Relaxed structures: amorphous Mo76Si24

A learned potential made each cell by melting and quenching, and DFT then relaxed it at 0 K.

A cell of the glass, with its volume free (Mo76Si24), relaxed in r2SCAN:
100
Lattice="11.5051 0 0 0 11.5051 0 0 0 11.5051" pbc="T T T"
Mo 6.524 6.659 0.107
Mo 4.55 2.75 0.248
Mo 8.125 10.849 0.317
Si 10.705 11.045 0.265
Si 1.318 6.816 0.57
Si 5.578 0.441 0.793
Mo 6.754 4.146 0.803
Mo 1.206 9.415 0.811
Mo 10.555 1.982 0.993
Mo 9.24 6.385 1.028
Mo 3.752 10.325 1.149
Mo 11.356 4.685 1.19
Mo 2.164 2.804 1.337
Mo 4.139 5.623 1.379
Mo 7.752 8.593 1.656
Mo 7.469 1.814 1.815
Si 5.222 8.046 1.883
Si 9.034 3.887 1.99
Mo 2.701 7.881 2.424
Mo 10.322 9.399 2.405
Mo 0.188 0.362 2.574
Mo 6.818 5.973 2.735
Mo 0.09 7.246 2.697
Mo 6.5 10.587 2.7
Si 8.934 11.48 2.74
Mo 4.631 3.654 2.929
Si 2.526 0.078 3.017
Mo 1.913 5.052 2.984
Si 0.284 3.05 3.072
Mo 4.834 1.071 3.22
Si 9.011 7.388 3.497
Mo 4.177 9.714 3.587
Mo 7.372 3.485 3.848
Mo 10.172 5.193 3.8
Mo 9.78 2.043 3.976
Mo 2.474 2.349 4.127
Mo 1.235 9.542 4.128
Mo 4.24 6.659 4.188
Mo 6.32 8.251 4.211
Si 10.472 10.886 4.58
Mo 8.387 9.559 4.664
Mo 7.527 0.936 4.779
Si 5.56 4.701 4.967
Si 0.843 6.147 4.995
Mo 7.707 6.02 5.299
Mo 10.829 8.209 5.262
Mo 0.721 0.805 5.547
Mo 2.952 4.708 5.503
Mo 5.051 2.245 5.617
Mo 0.223 3.662 5.593
Mo 3.169 11.305 5.577
Si 9.234 3.889 5.688
Si 3.795 8.711 5.761
Mo 5.754 10.712 5.774
Mo 9.644 1.543 6.686
Mo 10.242 6.106 6.713
Mo 6.107 7.952 6.741
Mo 2.732 2.439 6.825
Mo 7.156 3.457 6.829
Si 8.191 10.846 6.775
Mo 2.344 6.998 6.865
Mo 1.542 9.498 6.943
Mo 10.684 10.555 7.098
Mo 5.294 5.416 7.262
Mo 8.541 8.405 7.49
Si 4.392 0.49 7.581
Si 0.427 2.318 7.714
Si 7.767 5.934 7.681
Mo 6.805 1.062 7.77
Mo 0.905 5.004 7.943
Mo 9.95 4.015 8.231
Si 3.237 4.519 8.224
Mo 4.012 9.419 8.221
Mo 1.917 0.213 8.314
Mo 10.937 8.002 8.317
Mo 5.104 2.773 8.62
Mo 6.533 10.143 8.737
Si 3.841 6.906 8.8
Si 8.67 2.1 8.981
Mo 6.219 7.382 9.221
Mo 9.059 10.968 9.282
Mo 7.14 4.31 9.487
Mo 1.585 7.775 9.639
Mo 10.986 1.239 9.655
Mo 2.512 2.492 9.695
Mo 0.347 10.147 9.652
Mo 8.866 6.37 9.828
Mo 4.435 0.415 10.02
Mo 4.757 4.951 10.221
Mo 11.23 5.8 10.236
Si 8.077 8.713 10.321
Si 2.794 10.038 10.344
Mo 7.018 1.419 10.586
Si 0.359 3.266 10.686
Mo 2.289 4.886 10.803
Mo 9.225 3.681 10.966
Mo 3.717 7.696 11.232
Mo 5.757 9.54 11.217
Mo 10.427 8.427 11.262
Mo 1.651 0.647 11.409

A cell of the glass, with its volume free (Mo76Si24), relaxed in r2SCAN:
100
Lattice="11.4922 0 0 0 11.4922 0 0 0 11.4922" pbc="T T T"
Mo 9.576 8.728 0.038
Mo 8.381 0.01 0.063
Si 3.723 8.474 0.32
Mo 0.211 6.393 0.44
Si 7.621 6.925 0.516
Mo 1.106 9.177 0.736
Mo 4.073 10.88 0.699
Si 10.722 3.903 0.852
Mo 5.141 6.423 0.943
Si 8.488 2.415 0.977
Mo 5.941 1.768 1.178
Mo 3.116 2.047 1.291
Mo 7.143 4.499 1.436
Si 1.661 0.072 1.5
Mo 10.707 1.496 1.623
Si 6.482 10.683 1.556
Mo 2.386 6.735 1.877
Si 9.902 10.635 2.003
Mo 1.363 3.892 2.071
Mo 9.36 6.078 2.11
Mo 8.114 8.865 2.262
Mo 4.33 4.35 2.355
Mo 10.977 8.27 2.451
Mo 5.067 8.745 2.463
Mo 2.506 9.442 2.991
Mo 4.697 0.136 3.076
Mo 9.677 3.447 3.142
Mo 7.862 0.556 3.196
Mo 6.791 6.76 3.19
Si 1.122 1.694 3.311
Mo 0.031 5.82 3.504
Si 5.999 2.508 3.567
Si 4.231 6.724 3.592
Mo 0.394 10.835 3.653
Si 7.704 4.654 4.02
Si 2.476 5.039 3.981
Mo 3.343 2.564 4.241
Mo 6.788 9.871 4.344
Mo 9.996 1.32 4.518
Mo 9.553 9.8 4.466
Si 2.775 0.11 4.616
Mo 9.059 7.217 4.646
Mo 0.446 3.563 4.847
Mo 5.199 4.678 4.86
Si 0.203 8.038 4.854
Mo 4.092 9.543 5.043
Mo 5.416 0.679 5.407
Mo 2.576 7.052 5.454
Mo 5.686 7.645 5.512
Mo 7.452 2.574 5.734
Mo 9.597 4.297 5.735
Mo 1.129 1.354 5.956
Mo 1.457 9.875 5.993
Mo 2.539 4.191 6.34
Si 10.677 11.113 6.303
Mo 7.951 11.475 6.304
Mo 7.23 5.669 6.369
Mo 0.032 5.883 6.368
Si 4.552 2.767 6.576
Mo 7.945 8.73 6.758
Si 5.688 10.088 6.965
Mo 10.051 1.929 7.115
Mo 10.509 8.74 7.101
Si 9.306 6.574 7.176
Mo 3.375 11.4 7.216
Mo 4.766 5.713 7.303
Mo 3.672 8.283 7.512
Si 1.213 7.743 7.587
Si 6.673 3.718 7.923
Mo 0.28 3.534 7.963
Mo 5.556 1.099 8.155
Mo 2.159 5.542 8.443
Mo 6.128 7.827 8.417
Mo 0.503 0.488 8.483
Mo 2.506 2.204 8.455
Mo 9.107 4.409 8.482
Si 1.98 9.81 8.513
Mo 8.018 1.486 8.618
Mo 9.629 10.919 8.883
Mo 4.395 3.883 8.986
Mo 7.245 10.243 9.004
Mo 10.994 6.523 9.092
Mo 8.607 7.528 9.405
Mo 4.461 9.991 9.491
Mo 11.351 9.077 9.72
Mo 6.623 5.549 10.005
Mo 4.353 6.678 9.95
Mo 2.025 7.74 10.128
Mo 10.032 2.327 10.215
Si 0.332 4.492 10.236
Mo 4.089 1.665 10.419
Mo 7.048 2.907 10.401
Mo 2.155 11.277 10.436
Si 6.098 0.219 10.63
Mo 1.111 2.216 10.949
Mo 9.189 5.2 10.923
Mo 6.346 8.934 11.212
Mo 11.083 11.312 11.177
Mo 2.646 4.886 11.317
Si 4.985 3.953 11.462

A cell of the glass, with its volume free (Mo76Si24), relaxed in r2SCAN:
100
Lattice="11.5012 0 0 0 11.5012 0 0 0 11.5012" pbc="T T T"
Si 7.869 1.337 0.031
Mo 5.151 8.657 0.039
Mo 0.816 1.438 0.123
Mo 11.061 7.213 0.111
Mo 2.772 10.562 0.362
Mo 4.103 5.905 0.601
Mo 11.431 4.384 0.656
Mo 5.395 0.022 0.938
Mo 2.479 3.695 0.95
Mo 7.84 7.901 1.126
Si 9.953 1.397 1.223
Mo 4.824 2.909 1.441
Mo 1.61 6.258 1.41
Mo 9.131 3.689 1.501
Si 1.265 8.766 1.531
Mo 6.687 4.889 1.672
Mo 8.526 10.802 1.674
Si 2.754 1.184 1.915
Mo 0.034 11.184 1.997
Mo 10.388 8.775 2.143
Si 5.657 7.179 2.158
Mo 7.101 1.938 2.341
Mo 9.451 6.249 2.536
Mo 0.42 2.318 2.592
Mo 3.402 8.078 2.575
Si 3.51 10.539 2.695
Mo 5.89 9.641 2.823
Si 1.438 4.477 3.171
Mo 3.82 5.402 3.354
Mo 5.04 0.823 3.688
Mo 9.376 1.603 3.686
Si 5.595 3.53 3.807
Si 7.145 6.223 3.753
Mo 0.956 6.807 3.811
Mo 3.074 2.799 3.889
Mo 8.091 3.94 3.908
Mo 8.065 8.608 3.978
Mo 1.253 9.491 3.961
Si 7.6 11.267 3.975
Mo 10.647 4.441 4.124
Mo 2.012 0.478 4.335
Mo 10.149 10.478 4.276
Si 10.431 7.863 4.536
Mo 5.392 7.629 4.81
Mo 3.814 9.86 5.05
Mo 11.375 2.039 5.132
Si 2.894 7.348 5.204
Mo 6.779 1.731 5.463
Mo 1.909 4.848 5.698
Mo 8.804 6.115 5.674
Mo 6.423 10.141 5.912
Mo 6.52 4.759 5.982
Si 4.33 0.706 6.064
Mo 4.352 3.393 6.125
Si 0.178 11.295 6.125
Mo 9.03 2.949 6.191
Mo 9.05 0.244 6.372
Mo 0.917 8.806 6.375
Mo 11.131 6.347 6.545
Mo 9.503 8.958 6.535
Mo 1.899 2.217 6.829
Mo 4.398 6.019 6.837
Si 11.38 3.903 6.9
Mo 6.898 7.722 6.932
Mo 2.438 11.068 7.234
Mo 3.881 8.746 7.281
Mo 2.075 6.81 7.837
Mo 6.259 0.304 7.909
Mo 10.946 1.649 7.979
Si 6.415 3.004 7.953
Si 2.914 4.336 8.099
Si 9.053 6.885 8.137
Mo 9.197 4.295 8.281
Mo 3.978 1.865 8.392
Mo 11.077 10.438 8.39
Mo 8.43 9.978 8.492
Mo 6.872 5.5 8.603
Si 5.942 9.326 8.628
Mo 8.298 1.495 8.923
Si 1.865 9.312 8.897
Mo 11.246 7.782 9.001
Mo 1.569 0.448 9.433
Mo 4.729 7.105 9.353
Mo 1.394 3.148 9.744
Si 11.107 5.215 9.677
Mo 4.164 10.684 9.709
Mo 7.545 7.901 9.889
Mo 4.639 4.027 10.062
Si 5.807 1.403 10.174
Mo 2.027 5.616 10.276
Mo 9.978 0.106 10.531
Mo 10.079 2.891 10.49
Mo 7.247 3.603 10.544
Mo 7.032 10.584 10.685
Mo 2.537 8.027 10.908
Mo 3.463 1.602 11.004
Mo 0.338 9.864 10.973
Mo 8.894 5.624 11.061
Si 6.325 6.111 11.054
Si 9.352 9.25 11.127

A cell of the glass, with its volume free (Mo76Si24), relaxed in r2SCAN:
100
Lattice="11.4977 0 0 0 11.4977 0 0 0 11.4977" pbc="T T T"
Mo 10.168 6.015 0.103
Si 4.539 11.1 0.124
Si 5.723 4.011 0.24
Mo 0.57 7.88 0.232
Mo 4.287 2.044 0.435
Si 7.231 10.011 0.659
Mo 2.902 6.663 0.922
Mo 10.244 2.918 1.005
Mo 5.812 6.275 1
Mo 9.387 8.75 1.025
Mo 0.228 10.63 1.024
Mo 9.057 0.384 1.052
Mo 4.989 8.828 1.114
Mo 7.276 2.476 1.427
Si 3.32 4.181 1.404
Mo 0.577 4.77 1.506
Si 8.235 6.549 1.543
Mo 1.657 2.108 1.875
Mo 3.153 11.135 2.33
Mo 6.121 11.483 2.341
Si 11.236 8.561 2.549
Si 10.967 1.075 2.557
Mo 8.77 4.34 2.634
Mo 7.118 8.501 2.726
Mo 2.237 8.743 2.66
Si 4.081 1.919 2.948
Mo 5.507 4.045 2.911
Mo 4.535 6.896 3.109
Mo 9.39 10.327 3.22
Si 1.174 6.487 3.291
Mo 8.72 1.66 3.504
Mo 10.096 6.437 3.526
Si 4.686 9.419 3.513
Mo 0.006 3.432 3.668
Mo 2.563 4.39 3.791
Mo 0.536 10.703 3.799
Mo 7.341 6.165 3.956
Si 6.261 1.788 4.106
Mo 2.104 1.264 4.444
Si 7.087 10.476 4.459
Mo 0.065 8.395 4.991
Si 2.591 10.004 5.03
Mo 4.728 11.465 4.968
Mo 10.812 1.263 5.081
Mo 2.88 7.333 5.075
Mo 7.108 3.802 5.247
Mo 4.985 5.502 5.165
Mo 4.189 2.886 5.341
Mo 9.71 3.864 5.34
Mo 8.434 8.458 5.276
Mo 5.712 8.195 5.461
Mo 0.52 5.679 5.679
Mo 9.358 10.861 5.936
Si 8.395 1.745 6.175
Mo 1.295 2.923 6.317
Si 2.867 4.941 6.279
Mo 9.539 6.38 6.35
Mo 7.015 6.291 6.823
Mo 0.84 10.93 6.802
Si 3.152 0.848 6.881
Mo 5.882 1.754 6.936
Mo 6.384 10.419 6.902
Mo 3.939 9.39 7.122
Mo 1.616 8.145 7.154
Si 5.675 4.227 7.335
Mo 10.579 8.61 7.468
Si 10.754 4.475 7.584
Mo 10.488 1.911 7.729
Mo 4.145 6.421 7.818
Mo 8.216 3.726 8.004
Mo 8.221 8.956 8.103
Mo 3.617 3.087 8.249
Si 5.922 8.042 8.226
Si 10.214 11.027 8.282
Mo 7.718 0.498 8.379
Mo 1.711 4.798 8.444
Mo 1.385 1.569 8.756
Mo 11.432 6.633 8.92
Mo 8.859 6.092 8.976
Mo 2.667 10.445 8.967
Mo 4.541 0.683 9.17
Mo 6.241 5.547 9.501
Mo 2.406 7.468 9.514
Mo 6.098 2.831 9.556
Mo 0.338 9.785 9.774
Mo 5.947 9.95 9.807
Mo 10.775 3.837 9.977
Si 9.882 8.146 10.11
Mo 8.762 2.055 10.264
Mo 9.015 10.483 10.4
Mo 3.762 4.956 10.455
Si 4.712 7.47 10.458
Si 11.108 1.024 10.692
Si 1.199 5.558 10.799
Mo 7.372 7.799 10.832
Mo 1.788 3.057 10.858
Mo 6.725 0.673 11.051
Mo 2.139 0.444 11.167
Mo 8.13 4.552 11.151
Mo 2.743 9.334 11.402

A cell of the glass, with its volume free (Mo76Si24), relaxed in r2SCAN:
100
Lattice="11.4942 0 0 0 11.4942 0 0 0 11.4942" pbc="T T T"
Mo 9.924 5.96 0.046
Mo 3.008 5.343 0.186
Mo 6.017 8.945 0.42
Mo 6.012 1.76 0.461
Si 2.05 7.788 0.586
Mo 10.072 10.423 0.675
Mo 8.063 3.93 0.762
Mo 7.442 6.55 0.974
Mo 2.834 0.716 1.077
Mo 8.836 1.474 1.099
Mo 3.594 9.531 1.144
Mo 11.468 1.096 1.323
Mo 5.051 4.182 1.46
Mo 10.658 3.679 1.619
Mo 7.505 10.618 1.679
Mo 1.915 3.355 1.846
Mo 0.562 6.236 1.769
Mo 0.891 9.709 1.895
Si 5.155 11.375 2.019
Mo 9.39 8.236 2.107
Mo 4.96 6.72 2.353
Si 7.026 4.936 2.819
Mo 6.601 2.278 3.03
Mo 9.477 5.767 3.08
Si 1.585 1.047 3.204
Si 2.773 5.453 3.159
Mo 4.099 1.843 3.309
Si 8.872 3.264 3.297
Mo 2.666 8.023 3.269
Mo 5.45 9.012 3.322
Si 8.519 0.553 3.463
Si 11.413 7.899 3.47
Mo 3.216 10.727 3.644
Si 0.212 4.314 3.771
Mo 10.678 10.503 3.759
Mo 10.775 1.756 3.863
Si 7.949 9.375 3.866
Mo 5.03 4.656 4.268
Mo 7.088 6.928 4.32
Mo 6.096 11.354 4.429
Mo 2.399 3.257 4.558
Mo 1.05 6.299 5.062
Mo 7.651 4.432 5.208
Mo 4.265 7.045 5.215
Mo 1.212 9.206 5.152
Mo 9.708 8.102 5.292
Mo 8.04 1.954 5.517
Mo 1.222 0.64 5.618
Si 10.106 5.474 5.663
Mo 8.663 10.903 5.724
Mo 5.288 2.615 5.761
Mo 4.028 9.566 5.792
Mo 6.714 8.738 6.125
Mo 3.849 0.537 6.293
Si 10.387 1.35 6.317
Mo 0.351 3.587 6.36
Mo 3.307 4.847 6.49
Si 10.801 10.165 6.564
Si 2.416 2.437 7.031
Mo 5.956 5.505 6.971
Mo 6.351 11.472 6.986
Mo 8.418 6.433 7.195
Mo 9.47 3.499 7.296
Mo 2.501 7.749 7.356
Mo 11.274 7.792 7.481
Si 1.268 5.691 7.564
Mo 1.5 10.527 7.603
Si 4.903 7.819 7.735
Mo 6.97 3.043 7.836
Mo 8.594 9.277 7.866
Mo 8.768 0.837 8.266
Si 4.379 3.357 8.286
Mo 0.165 1.322 8.424
Mo 3.869 10.198 8.437
Mo 10.718 5.164 8.75
Mo 2.887 1.074 9.076
Mo 1.726 3.73 9.086
Mo 3.846 5.728 9.115
Mo 6.253 9.774 9.121
Mo 5.654 1.277 9.211
Mo 10.571 10.05 9.238
Mo 6.753 7.149 9.337
Si 9.56 7.33 9.312
Si 1.438 8.851 9.341
Mo 8.221 4.955 9.592
Mo 1.224 6.552 10.033
Si 7.843 2.357 10.202
Mo 3.791 8.203 10.215
Mo 10.328 3.083 10.34
Mo 5.888 4.18 10.256
Si 10.333 0.659 10.466
Mo 7.819 11.248 10.564
Mo 1.401 10.9 10.7
Si 1.193 1.983 10.834
Mo 3.71 2.858 10.862
Mo 4.624 11.11 10.876
Mo 8.384 8.65 10.99
Mo 11.183 8.401 11.228
Si 0.616 4.528 11.296
Si 5.236 6.445 11.283

A cell of the glass, with its volume free (Mo76Si24), relaxed in r2SCAN:
100
Lattice="11.506 0 0 0 11.506 0 0 0 11.506" pbc="T T T"
Mo 8.83 3.544 0.105
Mo 8.629 8.083 0.146
Si 1.213 8.937 0.11
Mo 5.921 3.64 0.305
Mo 7.248 10.418 0.346
Si 11.061 2.26 0.385
Si 6.281 1.203 0.746
Mo 3.272 4.344 0.735
Si 3.642 8.869 0.835
Mo 0.509 4.476 0.937
Mo 7.282 5.997 0.857
Mo 8.879 0.941 0.987
Si 9.926 5.933 0.957
Mo 4.362 11.183 1.422
Mo 11.343 11.402 1.487
Mo 1.873 1.676 1.558
Mo 4.693 6.615 1.717
Mo 2.019 7.141 1.925
Mo 11.036 8.314 1.908
Si 6.606 8.486 1.996
Mo 9.058 9.949 2.439
Mo 2.034 10.142 2.404
Mo 4.738 2.225 2.553
Mo 7.432 2.512 2.711
Mo 10.437 2.944 2.786
Si 8.521 4.696 2.786
Mo 6.592 11.213 2.892
Mo 8.81 7.215 2.953
Si 4.796 4.568 3.106
Mo 2.139 4.706 3.182
Mo 11.205 5.769 3.216
Si 9.099 0.853 3.474
Mo 4.31 8.807 3.479
Si 11.312 10.017 3.748
Mo 6.436 6.427 3.766
Mo 3.799 0.374 3.903
Si 2.306 2.316 3.877
Mo 0.054 0.96 4.253
Mo 1.411 8.015 4.255
Mo 7.272 9.14 4.4
Mo 3.634 6.349 4.556
Mo 6.686 3.906 4.74
Mo 0.439 3.402 5.067
Mo 9.62 5.169 5.08
Mo 10.14 8.136 5.051
Si 2.669 10.125 5.068
Mo 6.981 0.742 5.233
Mo 9.498 10.915 5.41
Mo 3.874 3.426 5.502
Mo 9.048 2.584 5.558
Mo 0.952 5.823 5.724
Si 5.47 7.787 5.745
Mo 5.192 10.261 5.661
Mo 7.946 7.042 5.99
Mo 1.99 1.161 6.157
Si 4.586 1.164 6.198
Mo 0.584 10.386 6.306
Mo 3.077 8.159 6.624
Mo 5.669 5.448 6.7
Si 0.478 8 6.744
Si 3.191 5.362 6.926
Mo 7.787 9.592 6.885
Mo 10.918 1.528 7.132
Si 10.765 4.13 7.133
Si 8.1 4.832 7.131
Mo 6.355 2.773 7.196
Si 8.39 0.719 7.48
Mo 1.681 3.503 7.712
Mo 10.268 6.512 7.699
Mo 3.172 10.614 7.744
Mo 5.965 0.09 7.975
Mo 10.229 10.489 8.083
Mo 5.473 9.079 8.2
Mo 3.398 1.594 8.435
Mo 1.583 6.435 8.475
Si 1.017 0.297 8.637
Mo 8.916 3.03 8.593
Mo 4.59 6.704 8.653
Mo 7.336 7.225 8.848
Mo 0.754 9.073 8.965
Si 9.642 8.282 9.322
Mo 3.839 4.254 9.374
Mo 6.801 4.465 9.44
Si 5.458 2.284 9.537
Mo 7.865 10.148 9.469
Mo 10.969 4.02 9.627
Mo 3.231 8.911 9.633
Mo 10.235 0.925 9.914
Mo 9.065 5.722 9.99
Mo 7.601 1.385 10.054
Mo 1.538 2.371 10.299
Si 1.618 4.867 10.297
Mo 4.967 11.146 10.307
Mo 11.413 6.929 10.67
Si 5.225 5.844 10.89
Mo 5.755 8.36 10.943
Mo 2.111 11.171 10.851
Mo 2.926 6.832 10.984
Mo 10.392 9.999 11.064
Mo 3.83 1.863 11.362
